Relaxed surfaces of ThSnGe (Cmcm)

Miller indices refer to the conventional cell with roughly a = 4.4 Å, b = 16.9 Å, c = 4.2 Å. A slab's termination, or an adsorbate's site, needn't be the most stable one. Unless it was free, the lattice is the bulk crystal's, which may come from another functional.

A (021) slab (4 Ge, 4 Sn and 4 Th atoms), relaxed in RPBE:
12
Lattice="4.3896 0 0 2.1948 9.5921 0 0 0 22.0448" pbc="T T F"
Sn 4.39 2.606 8.051
Ge 4.39 6.969 8.111
Th 2.196 8.836 9.121
Th 2.194 5.001 9.214
Sn 2.195 1.666 9.783
Ge 4.39 7.195 10.679
Ge 4.39 4.667 11.365
Sn 4.39 0.604 12.262
Th 2.196 6.861 12.83
Th 2.194 3.026 12.924
Ge 4.39 4.892 13.934
Sn 4.389 9.255 13.994

A (021) slab with H added as an adsorbate (8 Ge, 1 H, 8 Sn and 8 Th atoms), relaxed in RPBE with the first 12 atoms held:
25
Lattice="8.7792 0 0 2.1948 9.5921 0 0 0 22.0448" pbc="T T F"
Sn 4.39 2.606 6.801
Sn 8.78 2.606 6.801
Ge 4.39 6.969 6.861
Ge 8.779 6.969 6.861
Th 2.196 8.836 7.871
Th 6.585 8.836 7.871
Th 2.194 5.001 7.964
Th 6.583 5.001 7.964
Sn 2.195 1.666 8.533
Sn 6.584 1.666 8.533
Ge 4.39 7.195 9.429
Ge 8.779 7.195 9.429
Ge 4.379 4.669 10.127
Ge 8.79 4.67 10.132
Sn 4.382 0.654 10.938
Sn 8.788 0.652 10.942
Th 2.175 6.895 11.595
Th 6.602 6.897 11.594
Th 6.587 3.064 11.688
Th 2.196 3.054 11.751
Ge 4.395 4.956 12.693
Ge 8.772 4.951 12.7
Sn 4.392 9.284 12.713
Sn 8.781 9.296 12.678
H 2.201 1.308 13.604

A (021) slab with H added as an adsorbate (8 Ge, 1 H, 8 Sn and 8 Th atoms), relaxed in RPBE with the first 12 atoms held:
25
Lattice="8.7792 0 0 2.1948 9.5921 0 0 0 22.0448" pbc="T T F"
Sn 4.39 2.606 6.801
Sn 8.78 2.606 6.801
Ge 4.39 6.969 6.861
Ge 8.779 6.969 6.861
Th 2.196 8.836 7.871
Th 6.585 8.836 7.871
Th 2.194 5.001 7.964
Th 6.583 5.001 7.964
Sn 2.195 1.666 8.533
Sn 6.584 1.666 8.533
Ge 4.39 7.195 9.429
Ge 8.779 7.195 9.429
Ge 4.397 4.66 10.104
Ge 8.77 4.689 10.12
Sn 4.299 0.578 11.067
Sn 8.864 0.558 11.074
Th 6.604 2.991 11.636
Th 2.174 3.079 11.633
Th 2.239 6.848 11.595
Th 6.535 6.851 11.601
H 4.388 7.611 12.34
Ge 4.405 4.817 12.682
Ge 8.759 4.897 12.681
Sn 8.771 9.199 12.657
Sn 4.399 9.461 13.119

A (021) slab with H added as an adsorbate (8 Ge, 1 H, 8 Sn and 8 Th atoms), relaxed in RPBE with the first 12 atoms held:
25
Lattice="8.7792 0 0 2.1948 9.5921 0 0 0 22.0448" pbc="T T F"
Sn 4.39 2.606 6.801
Sn 8.78 2.606 6.801
Ge 4.39 6.969 6.861
Ge 8.779 6.969 6.861
Th 2.196 8.836 7.871
Th 6.585 8.836 7.871
Th 2.194 5.001 7.964
Th 6.583 5.001 7.964
Sn 2.195 1.666 8.533
Sn 6.584 1.666 8.533
Ge 4.39 7.195 9.429
Ge 8.779 7.195 9.429
Ge 4.391 4.678 10.133
Ge 8.779 4.661 10.118
Sn 4.397 0.625 11.021
Sn 8.768 0.636 11.021
Th 2.127 6.914 11.588
Th 6.65 6.907 11.59
Th 2.198 3.042 11.664
Th 6.585 3.049 11.689
Ge 8.783 4.909 12.689
Ge 4.385 5.15 12.74
Sn 4.39 9.275 12.75
H 4.382 3.412 12.795
Sn 8.778 9.349 12.817
